Relaxed crystal structures

Ti2SnO5 (I4mm), relaxed in r2SCAN+rVV10:
{"group": "I4mm", "cell": {"a": 3.571, "c": 14.685}, "sites": [["Ti", "2a", 0, 0, 0], ["Ti", "2a", 0, 0, 0.3523], ["Sn", "2a", 0, 0, 0.6596], ["O", "2a", 0, 0, 0.235], ["O", "4b", 0, 0.5, 0.0658], ["O", "4b", 0, 0.5, 0.4019]]}

Ti2SnO5 (Pnma), relaxed in r2SCAN+rVV10:
{"group": "Pnma", "cell": {"a": 7.22, "b": 10.104, "c": 5.091}, "sites": [["Ti", "8d", 0.0647, 0.0654, 0.2516], ["Sn", "4c", 0.7701, 0.25, 0.7423], ["O", "8d", 0.839, 0.0354, 0.077], ["O", "8d", 0.9627, 0.1119, 0.5718], ["O", "4c", 0.1145, 0.25, 0.1415]]}

Ti2SnO5 (P21/c), relaxed in r2SCAN+rVV10:
{"group": "P2_1/c", "cell": {"a": 15.445, "b": 4.659, "c": 5.496, "beta": 90.01}, "sites": [["Ti", "4e", 0.0799, -0.0014, 0.1444], ["Ti", "4e", 0.2376, 0.0009, 0.4501], ["Sn", "4e", 0.4057, 0.0142, 0.7669], ["O", "4e", 0.032, 0.6914, 0.3605], ["O", "4e", 0.1268, 0.3081, 0.934], ["O", "4e", 0.1912, 0.6934, 0.6544], ["O", "4e", 0.2836, 0.2951, 0.2225], ["O", "4e", 0.3555, 0.6709, 0.9495]]}

Ti2SnO5 (C2/m), relaxed in r2SCAN+rVV10:
{"group": "C2/m", "cell": {"a": 9.779, "b": 3.734, "c": 12.524, "beta": 113.86}, "sites": [["Ti", "4i", 0.1365, 0, 0.1067], ["Ti", "4i", 0.908, 0, 0.2146], ["Sn", "4i", 0.3189, 0, 0.4128], ["O", "4i", 0.9256, 0, 0.0594], ["O", "4i", 0.683, 0, 0.1166], ["O", "4i", 0.3624, 0, 0.2049], ["O", "4i", 0.1188, 0, 0.2643], ["O", "4i", 0.8883, 0, 0.3597]]}

Ti2SnO5 (P21/c), relaxed in r2SCAN+rVV10:
{"group": "P2_1/c", "cell": {"a": 15.229, "b": 4.618, "c": 5.563, "beta": 93.57}, "sites": [["Ti", "4e", 0.0792, 0.0003, 0.1925], ["Ti", "4e", 0.2375, 0.0009, 0.8616], ["Sn", "4e", 0.4053, 0.0168, 0.2509], ["O", "4e", 0.0263, 0.7289, 0.3869], ["O", "4e", 0.132, 0.2716, 0.4037], ["O", "4e", 0.1863, 0.7227, 0.6534], ["O", "4e", 0.2894, 0.2523, 0.6536], ["O", "4e", 0.3508, 0.6915, 0.4431]]}

Ti2SnO5 (P21/c), relaxed in r2SCAN+rVV10:
{"group": "P2_1/c", "cell": {"a": 14.818, "b": 5.407, "c": 5.487, "beta": 89.08}, "sites": [["Ti", "4e", 0.0784, 0.1173, 0.8654], ["Ti", "4e", 0.2348, 0.6138, 0.08], ["Sn", "4e", 0.4057, 0.0876, 0.2874], ["O", "4e", 0.0147, 0.1218, 0.1862], ["O", "4e", 0.1453, 0.1341, 0.5465], ["O", "4e", 0.1679, 0.6315, 0.4063], ["O", "4e", 0.2996, 0.6499, 0.7662], ["O", "4e", 0.3346, 0.1304, 0.6181]]}

Ti2SnO5 (P21/m), relaxed in r2SCAN+rVV10:
{"group": "P2_1/m", "cell": {"a": 3.78, "b": 3.773, "c": 73.184, "beta": 89.71}, "sites": [["Ti", "2e", -0.0017, 0.25, 0.0163], ["Ti", "2e", 0.4952, 0.25, 0.0488], ["Ti", "2e", 0.4919, 0.75, 0.0814], ["Ti", "2e", -0.0113, 0.75, 0.1139], ["Ti", "2e", -0.0145, 0.25, 0.1465], ["Ti", "2e", 0.4822, 0.25, 0.179], ["Ti", "2e", 0.4791, 0.75, 0.2116], ["Ti", "2e", -0.0241, 0.75, 0.2441], ["Ti", "2e", -0.027, 0.25, 0.2766], ["Ti", "2e", 0.4538, 0.25, 0.3093], ["Sn", "2e", 0.6589, 0.75, 0.3427], ["Sn", "2e", 0.2607, 0.25, 0.3861], ["Sn", "2e", 0.7584, 0.75, 0.4177], ["Sn", "2e", 0.2548, 0.25, 0.4516], ["Sn", "2e", 0.7517, 0.75, 0.483], ["O", "2e", -0.0011, 0.75, 0.0108], ["O", "2e", -0.0043, 0.25, 0.0434], ["O", "2e", 0.4978, 0.25, 0.0217], ["O", "2e", 0.4925, 0.25, 0.0759], ["O", "2e", 0.4946, 0.75, 0.0543], ["O", "2e", 0.4892, 0.75, 0.1085], ["O", "2e", -0.0086, 0.75, 0.0868], ["O", "2e", -0.014, 0.75, 0.141], ["O", "2e", -0.0119, 0.25, 0.1194], ["O", "2e", -0.0172, 0.25, 0.1735], ["O", "2e", 0.4849, 0.25, 0.1519], ["O", "2e", 0.4796, 0.25, 0.2061], ["O", "2e", 0.4817, 0.75, 0.1845], ["O", "2e", 0.4764, 0.75, 0.2386], ["O", "2e", -0.0215, 0.75, 0.217], ["O", "2e", -0.0258, 0.75, 0.2712], ["O", "2e", -0.0251, 0.25, 0.2496], ["O", "2e", -0.0255, 0.25, 0.3038], ["O", "2e", 0.4727, 0.25, 0.2821], ["O", "2e", 0.4156, 0.25, 0.3366], ["O", "2e", 0.5183, 0.75, 0.3146], ["O", "2e", 0.7602, 0.25, 0.4019], ["O", "2e", 0.2597, 0.75, 0.4019], ["O", "2e", 0.7532, 0.25, 0.4673], ["O", "2e", 0.2532, 0.75, 0.4673]]}

Ti2SnO5 (P21), relaxed in r2SCAN+rVV10:
{"group": "P2_1", "cell": {"a": 14.845, "b": 4.644, "c": 5.909, "beta": 84.33}, "sites": [["Ti", "2a", 0.0767, 0.0056, 0.1074], ["Ti", "2a", 0.0783, 0.0008, 0.6053], ["Ti", "2a", 0.2301, 0.5, 0.8184], ["Ti", "2a", 0.2309, 0.5016, 0.3166], ["Sn", "2a", 0.3945, 0.0143, 0.0269], ["Sn", "2a", 0.4182, 0.5636, 0.5217], ["O", "2a", 0.1773, 0.7195, 0.0807], ["O", "2a", 0.1721, 0.7092, 0.5827], ["O", "2a", 0.9825, 0.3087, 0.1266], ["O", "2a", 0.981, 0.3076, 0.6326], ["O", "2a", 0.3421, 0.7499, 0.7935], ["O", "2a", 0.342, 0.7511, 0.2875], ["O", "2a", 0.1358, 0.2072, 0.8374], ["O", "2a", 0.135, 0.2093, 0.3452], ["O", "2a", 0.2826, 0.2848, 0.0556], ["O", "2a", 0.2946, 0.3214, 0.5516]]}

Ti2SnO5 (C2/m), relaxed in r2SCAN+rVV10:
{"group": "C2/m", "cell": {"a": 11.464, "b": 3.662, "c": 9.683, "beta": 84.25}, "sites": [["Ti", "4i", 0.0493, 0, 0.1477], ["Ti", "4i", 0.7796, 0, 0.2011], ["Sn", "4i", 0.129, 0, 0.4771], ["O", "4i", 0.8996, 0, 0.0509], ["O", "4i", 0.5911, 0, 0.174], ["O", "4i", 0.2337, 0, 0.1874], ["O", "4i", 0.9203, 0, 0.2932], ["O", "4i", 0.7207, 0, 0.4093]]}

Ti2SnO5 (P-3), relaxed in r2SCAN+rVV10:
{"group": "P-3", "cell": {"a": 5.016, "c": 29.113}, "sites": [["Ti", "2d", "1/3", "2/3", 0.0023], ["Ti", "2c", 0, 0, 0.2342], ["Ti", "2d", "2/3", "1/3", 0.2385], ["Ti", "2d", "1/3", "2/3", 0.3092], ["Ti", "2c", 0, 0, 0.38], ["Ti", "2d", "2/3", "1/3", 0.3842], ["Sn", "2c", 0, 0, 0.0763], ["Sn", "2d", "1/3", "2/3", 0.1608], ["Sn", "2d", "1/3", "2/3", 0.4577], ["O", "6g", 0.355, 0.0015, 0.0369], ["O", "6g", 0.9713, 0.6651, 0.1989], ["O", "6g", 0.6607, 0.6667, 0.271], ["O", "6g", 0.006, 0.6667, 0.3475], ["O", "6g", 0.6954, 0.6682, 0.4196]]}

Ti2SnO5 (P21/c), relaxed in r2SCAN+rVV10:
{"group": "P2_1/c", "cell": {"a": 30.523, "b": 4.587, "c": 5.563, "beta": 94.1}, "sites": [["Ti", "4e", 0.0397, 0.0001, 0.1941], ["Ti", "4e", 0.1192, -0.0002, 0.8684], ["Ti", "4e", 0.1986, 0.0004, 0.2558], ["Ti", "4e", 0.2779, 0.0006, 0.9315], ["Sn", "4e", 0.362, 0.0183, 0.3225], ["Sn", "4e", 0.455, 0.9773, 0.8125], ["O", "4e", 0.0129, 0.7291, 0.3875], ["O", "4e", 0.0665, 0.2712, 0.4083], ["O", "4e", 0.0924, 0.729, 0.6539], ["O", "4e", 0.1459, 0.2709, 0.6749], ["O", "4e", 0.1719, 0.7293, 0.4499], ["O", "4e", 0.2251, 0.2714, 0.4694], ["O", "4e", 0.2521, 0.7237, 0.7202], ["O", "4e", 0.3037, 0.253, 0.7243], ["O", "4e", 0.3347, 0.6927, 0.5143], ["O", "4e", 0.4791, 0.3233, 0.6311]]}

Ti2SnO5 (C2/c), relaxed in r2SCAN+rVV10:
{"group": "C2/c", "cell": {"a": 31.861, "b": 4.622, "c": 5.559, "beta": 81.13}, "sites": [["Ti", "8f", 0.2883, 0.2499, 0.1453], ["Ti", "8f", 0.3646, 0.2515, 0.7184], ["Sn", "8f", 0.4458, 0.2631, 0.0057], ["O", "8f", 0.2627, 0.9783, 0.3709], ["O", "8f", 0.3138, 0.5203, 0.3256], ["O", "8f", 0.3398, 0.9732, 0.5408], ["O", "8f", 0.3902, 0.5037, 0.4807], ["O", "8f", 0.4187, 0.9417, 0.2317]]}

Ti2SnO5 (P-1), relaxed in r2SCAN+rVV10:
{"group": "P-1", "cell": {"a": 5.245, "b": 7.469, "c": 11.72, "alpha": 98.09, "beta": 92.51, "gamma": 110.49}, "sites": [["Ti", "2i", 0.0872, 0.4287, 0.3927], ["Ti", "2i", 0.1459, 0.0356, 0.288], ["Ti", "2i", 0.3524, 0.4537, 0.7148], ["Ti", "2i", 0.3986, 0.0729, 0.6042], ["Sn", "2i", 0.0909, 0.3207, 0.1055], ["Sn", "2i", 0.4583, 0.1666, 0.9164], ["O", "2i", 0.0531, 0.9843, 0.8555], ["O", "2i", 0.0824, 0.8431, 0.6127], ["O", "2i", 0.0971, 0.5678, 0.762], ["O", "2i", 0.1405, 0.1843, 0.6816], ["O", "2i", 0.1878, 0.4807, 0.5583], ["O", "2i", 0.3155, 0.3115, 0.2735], ["O", "2i", 0.3511, 0.055, 0.4412], ["O", "2i", 0.3979, 0.6522, 0.3781], ["O", "2i", 0.4159, 0.9344, 0.2399], ["O", "2i", 0.5113, 0.5763, 0.1434]]}

Ti2SnO5 (Pbca), relaxed in r2SCAN+rVV10:
{"group": "Pbca", "cell": {"a": 30.562, "b": 4.623, "c": 5.556}, "sites": [["Ti", "8c", 0.0394, 0.0003, 0.1791], ["Ti", "8c", 0.1181, 0.001, 0.8207], ["Sn", "8c", 0.2016, 0.016, 0.1813], ["O", "8c", 0.0131, 0.7286, 0.3824], ["O", "8c", 0.0657, 0.2715, 0.3813], ["O", "8c", 0.0926, 0.7226, 0.6214], ["O", "8c", 0.144, 0.2524, 0.6041], ["O", "8c", 0.1743, 0.6913, 0.3829]]}
